Relaxed crystal structures

MnCrF6 (C2/c), relaxed in r2SCAN+U:
{"group": "I2/a", "cell": {"a": 7.279, "b": 10.274, "c": 7.214, "beta": 92.92}, "sites": [["Mn", "4a", 0, 0, 0], ["Cr", "4d", 0.25, 0.25, 0.25], ["F", "4e", 0.25, 0.9396, 0], ["F", "4e", 0.25, 0.3109, 0], ["F", "8f", 0.0629, 0.1308, 0.8019], ["F", "8f", 0.0643, 0.1205, 0.1822]]}

Li2CrF6 (P21/c), relaxed in r2SCAN+U:
{"group": "P2_1/n", "cell": {"a": 4.56, "b": 4.562, "c": 8.828, "beta": 90.83}, "sites": [["Cr", "2a", 0, 0, 0], ["Li", "4e", -0.0114, 0.0015, 0.3348], ["F", "4e", 0.2811, 0.2815, 0.0012], ["F", "4e", 0.3063, 0.3081, 0.349], ["F", "4e", 0.307, 0.3059, 0.655]]}
